Relaxed structures from a DFT study of interstitial H near the interface of amorphous HfO2 on amorphous InGaZn4O7

They can include metastable forms and reference structures, such as a clean host or a free molecule. Learned potentials proposed many of the starting structures, and made any amorphous part.

A periodic cell (Ga11HHf40In11O157Zn44, charge -1), relaxed in r2SCAN:
264
Lattice="11 0 0 0 11 0 0 0 26.5684" pbc="T T T"
O 4.382 8.6 0.138
O 10.933 7.093 0.535
O 2.938 6.461 0.65
In 1.441 2.49 0.84
O 6.765 8.955 0.891
O 9.703 9.47 0.85
Zn 7.333 7.093 1.11
Zn 0.131 10.768 1.058
O 6.165 5.536 1.301
Zn 5.897 1.776 1.426
O 1.255 4.457 1.444
O 1.861 9.95 1.411
Zn 2.848 8.341 1.451
O 5.149 10.966 1.496
In 7.983 10.48 1.598
O 10.828 1.552 2.014
Zn 4.416 5.989 1.954
Zn 3.304 0.045 2.137
Zn 10.143 7.9 2.165
O 7.775 1.408 2.33
O 2.602 1.838 2.463
O 5.378 3.235 2.549
Zn 5.496 9.146 2.453
O 8.876 4.111 2.673
Zn 6.903 4.354 2.698
Ga 9.273 2.346 2.784
O 8.402 7.247 2.773
O 4.236 7.766 2.893
Zn 1.403 5.139 3.19
O 3.407 5.382 3.55
O 0.096 6.525 3.618
O 7.001 9.907 3.579
Zn 0.964 1.828 3.709
In 3.72 3.192 3.727
O 10.234 9.19 3.883
O 3.994 10.567 3.984
In 9.025 5.714 4.115
Zn 5.792 0.256 4.359
O 1.689 3.524 4.412
O 9.954 1.886 4.516
O 2.156 8.375 4.515
Zn 8.248 8.756 4.52
O 7.064 4.907 4.617
Ga 3.448 6.962 4.588
H 5.626 7.748 4.695
Ga 0.372 7.975 4.742
Zn 10.155 10.953 4.731
O 5.031 2.074 5.019
O 1.265 0.285 5.081
Ga 2.744 10.031 5.155
Zn 6.382 3.363 5.478
O 5.142 7.467 5.491
O 8.262 7.21 5.687
Zn 1.069 4.699 5.887
O 10.07 4.989 5.852
Zn 9.585 3.088 6.111
O 8.889 10.347 6.082
O 2.489 6.128 6.176
Zn 6.641 6.071 6.225
O 6.02 10.872 6.361
Ga 1.187 1.361 6.628
O 0.126 7.937 6.56
O 7.786 2.424 6.723
Zn 4.685 1.334 6.761
Zn 5.354 9.079 6.838
Ga 7.714 0.505 6.918
O 0.494 3.025 6.914
O 5.384 4.564 6.891
O 3.327 9.433 6.859
In 9.506 6.593 7.338
O 2.859 1.077 7.36
Zn 10.236 9.58 7.377
Zn 3.699 5.251 7.52
Zn 2 7.684 7.549
O 0.046 0.359 7.683
O 7.689 5.514 7.991
O 6.332 8.289 8.314
In 6.63 3.623 8.421
O 5.221 2.026 8.506
Ga 2.689 10.463 8.458
O 7.699 0.26 8.734
Zn 0.645 3.892 8.712
O 10.741 5.601 8.742
O 9.424 8.406 8.749
O 3.457 6.901 8.825
O 1.432 9.14 8.797
O 2.616 4.146 8.875
Zn 3.327 2.362 9.224
Ga 0.245 0.946 9.43
Zn 4.633 8.332 9.455
Zn 5.767 0.538 9.608
In 6.75 6.428 9.629
O 4.212 10.24 9.584
O 2.055 0.794 9.813
O 10.681 2.617 9.82
In 7.715 9.332 9.791
O 5.335 4.893 10.046
In 10.958 8.959 10.319
Zn 8.29 1.356 10.421
O 7.382 3.12 10.433
O 10.116 10.905 10.392
In 3.282 5.518 10.457
Ga 10.311 5.924 10.477
O 6.062 8.008 10.846
O 8.456 6.129 10.897
O 4.074 2.103 11.061
O 0.567 7.127 11.082
O 6.924 10.991 11.096
Zn 5.58 3.358 11.369
O 8.955 8.875 11.505
In 3.347 10.997 11.525
Zn 8.435 4.271 11.646
O 10.433 4.562 11.743
Zn 10.774 2.632 11.774
O 1.601 9.811 11.928
O 2.284 4.606 12.099
O 3.725 6.894 12.116
Zn 2.082 7.966 12.176
Zn 9.41 10.637 12.248
O 9.092 1.608 12.312
Zn 2.74 2.679 12.403
Zn 8.318 7.392 12.548
Ga 5.184 7.96 12.559
O 4.723 9.748 12.596
Zn 6.394 10.789 12.941
O 1.018 1.831 12.986
Zn 0.589 5.453 13.079
O 5.152 4.011 13.185
O 6.555 7.04 13.42
O 3.713 0.943 13.478
O 8.194 4.116 13.582
Zn 3.502 5.135 13.614
Zn 1.055 10.873 13.684
O 6.547 1.617 13.802
O 1.394 7.137 13.785
Ga 8.275 2.281 13.871
O 9.55 6.677 13.899
O 10.213 9.986 13.885
Zn 6.491 5.099 13.968
Zn 10.751 8.137 14.327
O 7.161 9.595 14.296
O 2.953 3.217 14.405
Zn 4.083 10.268 14.603
Hf 4.806 2.241 14.681
O 10.941 4.283 14.653
O 4.518 8.221 14.746
O 2.183 9.738 14.893
Hf 1.137 2.699 14.988
O 9.316 1.538 15.199
Hf 9.279 5.261 15.341
O 3.108 5.765 15.441
Hf 2.582 7.723 15.423
Hf 8.744 10.335 15.373
Hf 6.508 7.851 15.53
O 0.976 0.868 15.619
O 7.259 5.899 15.616
O 4.764 0.695 16.032
O 5.1 3.768 16.053
O 8.467 8.352 16.12
O 8.194 3.767 16.247
O 0.644 7.952 16.164
O 7.532 0.465 16.549
O 10.243 10.006 16.632
O 1.838 3.314 16.819
Hf 1.305 10.277 16.866
O 5.372 6.562 17.022
O 5.877 9.098 17.023
Hf 3.39 4.635 17.117
O 9.811 6.026 17.13
Hf 8.727 2.069 17.231
O 2.894 8.772 17.201
Hf 6.595 4.714 17.378
Hf 10.092 8.033 17.463
Hf 5.841 0.067 17.669
O 1.946 0.687 18.094
O 10.249 3.512 18.067
Hf 4.464 7.919 18.193
O 10.15 1.029 18.303
O 7.234 2.855 18.339
O 2.967 6.219 18.324
Hf 0.908 2.296 18.514
O 4.881 4.266 18.511
O 7.677 5.811 18.75
O 0.321 9.385 18.651
O 8.742 8.653 18.921
O 7.489 0.278 19.012
O 4.723 9.872 18.974
O 5.079 1.481 19.212
O 2.307 3.784 19.234
Hf 9.562 5.104 19.183
O 0.277 6.831 19.322
Hf 9.354 10.594 19.566
O 5.621 7.404 19.833
Hf 4.179 3.216 20.088
Hf 1.835 5.658 20.087
Hf 7.2 1.975 20.323
Hf 7.649 7.668 20.292
O 8.642 3.625 20.38
Hf 1.058 8.755 20.375
O 0.627 1.978 20.517
O 2.742 7.557 20.623
O 2.383 10.295 20.568
Hf 4.343 10.956 20.563
O 10.94 4.656 20.731
O 8.977 1.106 20.849
O 8.973 6.389 20.939
O 5.887 3.402 21.11
O 10.868 10.327 21.056
O 3.324 1.652 21.196
O 3.57 4.993 21.194
O 8.336 9.501 21.286
O 6.152 0.5 21.431
Hf 10.01 2.726 21.561
Hf 4.676 7.354 21.669
Hf 1.572 0.697 21.847
O 4.698 9.423 21.891
O 10.944 7.971 22.06
O 6.697 7.962 22.157
O 1.395 5.921 22.311
Hf 10.209 5.878 22.471
O 5.733 5.861 22.641
O 7.837 2.513 22.665
Hf 6.582 10.017 22.713
Hf 9.87 9.851 22.845
O 10.823 1.134 22.941
O 1.722 3.234 22.949
Hf 6.531 4.046 22.975
O 1.635 9.706 23.014
Hf 2.944 4.658 23.139
O 10.287 3.923 23.193
O 8.264 5.465 23.438
O 3.559 7.271 23.364
Hf 1.53 7.696 23.457
O 4.611 3.458 23.625
O 8.269 10.867 23.562
O 2.334 0.977 23.795
O 8.82 8.246 23.775
Hf 7.093 7.054 24.093
O 5.717 0.57 24.227
Hf 0.528 2.444 24.483
O 10.946 6.7 24.466
O 6.039 8.866 24.499
Hf 7.742 1.488 24.657
O 10.765 9.653 24.731
Hf 4.045 1.865 24.849
Zn 9.127 4.123 24.892
O 2.454 5.654 24.853
O 7.171 3.559 24.973
Hf 1.826 10.407 25.023
O 9.531 2.077 25.1
O 5.581 6.09 25.248
O 2.127 8.382 25.286
Hf 3.899 7.145 25.474
O 2.385 2.892 25.584
Hf 9.831 8.081 25.638
O 10.971 4.091 25.717
O 3.656 0.003 25.751
O 8.171 6.98 25.904
O 0.791 0.865 26.044
Hf 5.556 10.169 26.053
O 7.282 0.372 26.319
Zn 5.899 4.377 26.273
O 5.105 2.574 26.364
Hf 1.076 5.628 26.386

A periodic cell (Ga11HHf40In11O157Zn44, charge +1), relaxed in HSE06:
264
Lattice="11 0 0 0 11 0 0 0 26.5684" pbc="T T T"
O 4.382 8.661 0.24
O 0.057 7.199 0.565
O 2.981 6.566 0.67
In 1.489 2.529 0.838
O 6.83 8.998 0.803
O 9.719 9.519 0.849
Zn 2.469 8.455 0.919
Zn 0.11 10.865 0.998
Zn 7.335 7.108 1.099
O 6.153 5.554 1.314
Zn 5.926 1.822 1.409
O 1.35 4.498 1.429
O 5.146 0.018 1.482
In 8.001 10.54 1.535
O 1.771 10.034 1.555
O 10.865 1.63 1.994
Zn 4.396 6.092 1.991
Zn 3.307 0.046 2.16
O 7.827 1.462 2.249
Zn 10.175 7.943 2.181
Zn 5.542 9.244 2.326
O 2.625 1.858 2.464
O 5.398 3.24 2.595
O 8.887 4.135 2.702
Zn 6.902 4.401 2.708
Ga 9.304 2.379 2.76
O 8.442 7.249 2.772
O 4.861 7.667 3.115
Zn 1.453 5.165 3.182
O 7.096 9.982 3.52
O 3.419 5.453 3.634
Zn 0.991 1.812 3.704
In 3.732 3.198 3.719
O 0.104 6.466 3.691
H 5.414 7.489 3.89
O 10.296 9.146 3.917
O 3.995 10.503 3.976
In 9.034 5.703 4.136
Zn 5.784 0.177 4.377
O 1.726 3.515 4.41
Zn 8.224 8.673 4.4
O 9.972 1.854 4.486
O 7.08 4.869 4.646
O 2.242 8.238 4.577
Zn 10.147 10.918 4.72
Ga 0.42 7.924 4.773
Ga 3.452 6.798 4.948
O 5.005 2.036 5.021
O 1.299 0.251 5.08
Ga 2.76 9.951 5.148
Zn 6.352 3.331 5.474
O 8.29 7.19 5.664
O 5.038 7.297 5.751
Zn 1.004 4.606 5.894
O 10.026 4.924 5.875
Zn 9.555 3.019 6.095
O 8.907 10.384 6.105
Zn 6.554 6.089 6.162
O 2.381 5.988 6.34
O 6.006 10.801 6.366
Ga 1.199 1.293 6.638
O 0.122 7.898 6.584
O 7.76 2.381 6.727
Zn 4.68 1.277 6.762
Zn 5.34 8.94 6.784
Ga 7.678 0.465 6.934
O 0.469 2.939 6.919
O 5.345 4.454 6.906
O 3.292 9.453 6.879
In 9.465 6.552 7.326
O 2.861 1.086 7.399
Zn 10.189 9.538 7.368
Zn 3.725 5.206 7.617
O 0.121 0.259 7.709
Zn 1.939 7.614 7.662
O 7.621 5.509 7.976
In 6.589 3.617 8.422
O 6.328 8.299 8.37
O 5.239 1.988 8.501
Ga 2.671 10.433 8.472
O 7.689 0.225 8.741
Zn 0.632 3.857 8.719
O 10.698 5.563 8.724
O 9.393 8.364 8.744
O 2.598 4.115 8.943
O 3.463 6.865 8.871
O 1.454 9.085 8.874
Zn 3.325 2.32 9.222
Ga 0.252 0.898 9.441
Zn 4.626 8.319 9.508
Zn 5.745 0.505 9.619
In 6.741 6.432 9.623
O 4.192 10.22 9.601
O 2.052 0.758 9.828
O 10.683 2.565 9.808
In 7.699 9.317 9.805
O 5.337 4.887 10.02
In 10.921 8.933 10.316
Zn 8.265 1.337 10.424
O 7.367 3.111 10.393
O 10.107 10.866 10.382
In 3.296 5.499 10.499
Ga 10.286 5.91 10.459
O 8.437 6.102 10.868
O 6.083 7.975 10.869
O 4.078 2.077 11.049
O 0.523 7.116 11.067
O 6.919 10.968 11.09
Zn 5.569 3.341 11.366
O 8.941 8.852 11.485
In 3.327 10.975 11.539
Zn 8.433 4.253 11.631
O 10.432 4.546 11.706
Zn 10.767 2.616 11.769
O 1.585 9.818 11.94
O 3.706 6.962 12.018
O 2.307 4.604 12.115
Zn 2.047 7.97 12.174
Zn 9.409 10.616 12.241
O 9.077 1.599 12.289
Zn 2.753 2.662 12.413
Zn 8.303 7.374 12.548
Ga 5.166 7.956 12.584
O 4.718 9.745 12.58
Zn 6.372 10.791 12.942
O 1.021 1.838 12.976
Zn 0.536 5.462 13.086
O 5.143 4.016 13.167
O 6.543 7.03 13.423
O 3.724 0.941 13.458
O 8.179 4.104 13.553
Zn 3.475 5.074 13.67
Zn 1.041 10.866 13.7
O 6.543 1.621 13.781
O 1.393 7.13 13.782
Ga 8.27 2.278 13.859
O 9.561 6.658 13.88
O 10.197 9.976 13.877
Zn 6.492 5.087 13.976
Zn 10.744 8.128 14.342
O 7.166 9.597 14.285
O 2.951 3.189 14.419
O 10.922 4.272 14.645
Zn 4.072 10.265 14.609
Hf 4.81 2.233 14.683
O 4.513 8.204 14.712
O 2.184 9.732 14.901
Hf 1.123 2.691 14.984
O 9.305 1.536 15.181
Hf 9.28 5.271 15.363
Hf 2.574 7.723 15.429
Hf 8.74 10.336 15.373
O 3.096 5.763 15.454
Hf 6.505 7.852 15.527
O 0.968 0.86 15.6
O 7.268 5.902 15.613
O 4.77 0.693 16.02
O 5.096 3.775 16.036
O 8.474 8.354 16.108
O 8.195 3.773 16.234
O 0.642 7.958 16.167
O 7.537 0.472 16.547
O 10.244 10.011 16.624
O 1.814 3.318 16.809
Hf 1.306 10.285 16.871
O 5.388 6.581 17.018
O 5.87 9.11 17.004
Hf 3.379 4.622 17.122
O 9.824 6.043 17.145
Hf 8.73 2.078 17.219
O 2.902 8.771 17.197
Hf 6.591 4.721 17.371
Hf 10.085 8.057 17.462
Hf 5.851 0.073 17.661
O 1.933 0.712 18.079
O 10.242 3.521 18.06
Hf 4.476 7.932 18.192
O 10.147 1.047 18.299
O 7.241 2.86 18.325
O 2.978 6.223 18.31
Hf 0.902 2.317 18.509
O 4.88 4.262 18.495
O 7.675 5.799 18.741
O 0.31 9.413 18.655
O 8.742 8.673 18.92
O 7.495 0.285 19.009
O 4.736 9.886 18.963
O 5.094 1.494 19.213
O 2.32 3.806 19.208
Hf 9.537 5.096 19.187
O 0.333 6.895 19.372
Hf 9.364 10.611 19.56
O 5.648 7.442 19.844
Hf 4.183 3.235 20.087
Hf 1.873 5.695 20.065
Hf 7.197 1.98 20.303
Hf 7.664 7.708 20.31
O 8.642 3.629 20.375
Hf 1.063 8.759 20.371
O 0.618 2.011 20.519
O 2.39 10.31 20.542
Hf 4.344 10.977 20.54
O 2.783 7.585 20.589
O 10.943 4.689 20.735
O 8.973 1.115 20.851
O 8.992 6.412 20.917
O 5.896 3.414 21.103
O 10.877 10.34 21.059
O 3.314 1.669 21.162
O 3.578 5.013 21.182
O 8.356 9.512 21.292
O 6.153 0.513 21.427
Hf 9.994 2.73 21.569
Hf 4.687 7.408 21.668
Hf 1.57 0.709 21.803
O 4.7 9.46 21.887
O 10.942 8.004 22.102
O 6.705 8.001 22.182
O 1.418 5.995 22.323
Hf 10.254 5.888 22.42
O 7.851 2.538 22.667
O 5.713 5.897 22.667
Hf 6.545 10.062 22.736
Hf 9.847 9.878 22.833
O 10.85 1.172 22.945
Hf 6.548 4.084 22.949
O 1.762 3.356 23.005
O 1.682 9.735 22.991
Hf 3.006 4.754 23.145
O 10.299 3.95 23.187
O 8.276 5.51 23.401
O 3.552 7.331 23.362
Hf 1.518 7.744 23.497
O 4.635 3.498 23.624
O 8.257 10.895 23.564
O 2.362 1.051 23.74
O 8.795 8.316 23.837
Hf 7.125 7.073 24.098
O 5.714 0.565 24.218
Hf 0.547 2.525 24.465
O 10.979 6.737 24.519
O 5.908 8.823 24.525
Hf 7.765 1.541 24.637
O 10.814 9.645 24.699
Hf 4.05 1.918 24.839
O 7.18 3.604 24.946
Zn 9.136 4.177 24.884
O 2.534 5.747 24.892
Hf 1.825 10.504 24.932
O 9.54 2.135 25.094
O 5.622 6.125 25.274
O 2.181 8.485 25.33
Hf 4.01 7.244 25.441
O 2.406 2.93 25.595
O 3.639 0.045 25.732
O 10.993 4.149 25.723
Hf 9.848 8.113 25.655
O 8.23 6.952 25.915
O 0.806 0.924 26.007
Hf 5.551 10.219 26.037
O 7.261 0.428 26.295
Zn 5.917 4.405 26.271
O 5.12 2.605 26.355
Hf 1.12 5.664 26.371

A periodic cell (Ga11HHf40In11O157Zn44, charge +1), relaxed in HSE06:
264
Lattice="11 0 0 0 11 0 0 0 26.5684" pbc="T T T"
O 4.391 8.592 0.134
O 2.923 6.475 0.65
O 10.931 7.097 0.55
In 1.456 2.502 0.842
Zn 7.124 7.032 0.831
O 6.765 8.922 0.946
O 9.709 9.474 0.908
Zn 0.156 10.776 1.049
O 6.099 5.485 1.31
Zn 5.897 1.76 1.422
Zn 2.849 8.358 1.43
O 1.274 4.463 1.46
O 5.167 10.94 1.539
O 1.84 9.943 1.554
In 7.977 10.472 1.588
O 10.855 1.57 2.036
Zn 4.365 6.006 1.971
Zn 3.313 0.056 2.167
Zn 10.212 7.947 2.181
O 7.808 1.366 2.37
O 2.624 1.863 2.47
Zn 5.5 9.134 2.522
O 5.424 3.182 2.618
O 8.398 7.069 2.588
O 8.884 4.089 2.736
Zn 6.909 4.36 2.703
Ga 9.292 2.323 2.802
O 4.212 7.782 2.889
H 7.846 7.736 3.011
Zn 1.45 5.159 3.202
O 3.432 5.401 3.62
O 0.06 6.507 3.642
O 7.069 9.837 3.627
Zn 0.993 1.854 3.709
In 3.74 3.2 3.733
O 10.214 9.15 3.951
O 3.998 10.561 4.021
In 9.052 5.657 4.177
Zn 5.797 0.216 4.377
O 1.726 3.527 4.437
O 9.98 1.867 4.537
O 7.084 4.904 4.631
Ga 3.611 7.027 4.619
O 2.171 8.338 4.6
Zn 10.23 10.942 4.749
Ga 0.384 7.937 4.78
Zn 8.229 8.991 4.942
O 5.028 2.067 5.045
O 1.292 0.3 5.109
Ga 2.744 10.012 5.173
Zn 6.368 3.371 5.495
O 8.305 7.206 5.633
O 5.051 7.388 5.71
Zn 1.076 4.685 5.928
O 10.06 4.962 5.894
Zn 9.601 3.055 6.136
Zn 6.514 6.146 6.113
O 8.937 10.412 6.159
O 2.401 6.094 6.266
O 6.058 10.84 6.368
O 0.082 7.915 6.58
Ga 1.216 1.371 6.654
O 7.79 2.432 6.741
Zn 4.7 1.299 6.774
Zn 5.334 8.982 6.781
O 0.505 3.017 6.938
O 5.358 4.508 6.897
O 3.303 9.499 6.893
Ga 7.699 0.538 6.977
In 9.464 6.582 7.349
O 2.874 1.123 7.403
Zn 3.715 5.311 7.51
Zn 10.333 9.569 7.465
Zn 2.002 7.666 7.561
O 0.076 0.375 7.699
O 7.618 5.563 7.971
In 6.573 3.682 8.44
O 6.347 8.358 8.366
O 5.257 2.022 8.502
Ga 2.671 10.471 8.479
Zn 0.658 3.907 8.743
O 10.679 5.578 8.741
O 7.71 0.278 8.77
O 9.4 8.396 8.756
O 1.38 9.152 8.771
O 2.627 4.164 8.908
O 3.478 6.924 8.86
Zn 3.336 2.368 9.215
Ga 0.249 0.948 9.452
Zn 4.647 8.359 9.503
In 6.756 6.48 9.626
O 4.184 10.251 9.609
Zn 5.733 0.555 9.655
O 2.051 0.788 9.826
O 10.701 2.616 9.829
In 7.719 9.36 9.809
O 5.358 4.923 10.023
In 10.95 8.966 10.345
Zn 8.256 1.378 10.444
O 7.367 3.149 10.403
O 10.122 10.893 10.387
In 3.307 5.53 10.464
Ga 10.29 5.94 10.473
O 8.441 6.134 10.879
O 6.09 8.013 10.871
O 4.09 2.095 11.037
O 0.548 7.138 11.052
O 6.914 10.994 11.102
Zn 5.571 3.373 11.372
O 8.951 8.88 11.493
In 3.323 10.995 11.544
Zn 8.434 4.287 11.642
O 10.432 4.577 11.722
Zn 10.769 2.647 11.788
O 1.585 9.814 11.912
O 3.72 6.962 12.02
O 2.32 4.617 12.088
Zn 2.064 7.969 12.175
Zn 9.413 10.644 12.247
O 9.079 1.621 12.295
Zn 2.756 2.68 12.406
Zn 8.307 7.404 12.556
Ga 5.17 7.969 12.588
O 4.712 9.757 12.584
O 1.026 1.843 12.975
Zn 6.368 10.8 12.952
Zn 0.546 5.465 13.096
O 5.142 4.025 13.173
O 6.548 7.037 13.42
O 3.717 0.954 13.452
O 8.178 4.113 13.56
Zn 3.474 5.091 13.657
Zn 1.036 10.879 13.705
O 6.538 1.63 13.788
O 1.395 7.131 13.773
Ga 8.264 2.287 13.869
O 9.559 6.665 13.884
O 10.2 9.984 13.875
Zn 6.489 5.097 13.978
Zn 10.745 8.134 14.341
O 7.169 9.598 14.281
O 2.95 3.202 14.411
O 10.922 4.271 14.644
Zn 4.067 10.271 14.61
Hf 4.804 2.241 14.688
O 4.514 8.205 14.704
O 2.178 9.731 14.887
Hf 1.129 2.697 14.993
O 9.297 1.532 15.184
Hf 9.274 5.268 15.357
Hf 2.574 7.722 15.42
Hf 8.739 10.334 15.378
O 3.09 5.763 15.455
Hf 6.508 7.851 15.526
O 0.97 0.863 15.602
O 7.264 5.901 15.615
O 4.764 0.69 16.014
O 5.093 3.775 16.041
O 8.47 8.35 16.107
O 8.188 3.768 16.234
O 0.643 7.942 16.157
O 7.532 0.463 16.553
O 10.249 9.997 16.615
O 1.817 3.317 16.815
Hf 1.304 10.278 16.869
O 5.378 6.568 17.011
O 5.867 9.102 17.003
Hf 3.373 4.633 17.136
O 9.812 6.029 17.141
Hf 8.725 2.074 17.223
O 2.9 8.767 17.186
Hf 6.585 4.712 17.373
Hf 10.092 8.039 17.462
Hf 5.841 0.067 17.667
O 1.93 0.699 18.082
O 10.234 3.506 18.062
Hf 4.473 7.923 18.181
O 10.136 1.028 18.297
O 7.233 2.853 18.328
O 2.977 6.225 18.334
Hf 0.893 2.3 18.517
O 4.875 4.253 18.5
O 0.32 9.389 18.639
O 7.666 5.806 18.747
O 8.743 8.656 18.915
O 7.477 0.27 19.013
O 4.728 9.87 18.966
O 5.082 1.475 19.213
O 2.309 3.792 19.215
Hf 9.533 5.083 19.193
O 0.309 6.857 19.349
Hf 9.347 10.596 19.565
O 5.618 7.41 19.834
Hf 4.173 3.212 20.087
Hf 1.841 5.666 20.089
Hf 7.187 1.962 20.309
Hf 7.649 7.671 20.279
O 8.63 3.613 20.384
Hf 1.051 8.747 20.367
O 0.611 1.983 20.519
O 2.383 10.289 20.57
Hf 4.34 10.951 20.557
O 10.925 4.661 20.731
O 2.735 7.552 20.654
O 8.963 1.101 20.848
O 8.973 6.39 20.922
O 10.86 10.318 21.048
O 5.883 3.388 21.11
O 3.315 1.647 21.175
O 3.564 4.975 21.197
O 8.338 9.498 21.287
O 6.141 0.499 21.436
Hf 9.991 2.711 21.572
Hf 4.675 7.363 21.667
Hf 1.565 0.697 21.831
O 4.699 9.421 21.895
O 6.695 7.966 22.145
O 10.947 7.959 22.063
O 1.392 5.911 22.319
Hf 10.215 5.868 22.445
O 7.843 2.502 22.682
O 5.733 5.867 22.667
Hf 6.583 10.019 22.711
Hf 9.87 9.838 22.837
O 10.831 1.135 22.946
O 1.73 3.231 22.97
Hf 6.535 4.037 22.961
O 1.6 9.706 23.005
Hf 2.945 4.658 23.141
O 10.294 3.917 23.196
O 8.263 5.451 23.408
O 3.558 7.257 23.366
Hf 1.532 7.691 23.445
O 4.614 3.466 23.644
O 8.269 10.853 23.57
O 2.359 0.966 23.777
O 8.835 8.234 23.762
Hf 7.099 7.047 24.043
O 5.718 0.568 24.248
Hf 0.524 2.455 24.485
O 10.968 6.704 24.482
O 6.065 8.872 24.508
Hf 7.747 1.48 24.652
O 10.761 9.653 24.746
Hf 4.039 1.857 24.846
Zn 9.12 4.117 24.88
O 2.462 5.65 24.868
O 7.159 3.551 24.964
Hf 1.82 10.414 24.984
O 9.527 2.08 25.109
O 5.607 6.132 25.288
O 2.142 8.4 25.269
Hf 3.89 7.146 25.465
O 2.381 2.88 25.592
Hf 9.851 8.066 25.62
O 10.973 4.089 25.733
O 8.207 6.936 25.842
O 3.649 10.996 25.761
O 0.81 0.86 26.057
Hf 5.545 10.167 26.055
Zn 5.852 4.353 26.229
O 7.268 0.366 26.341
O 5.08 2.559 26.386
Hf 1.072 5.627 26.387
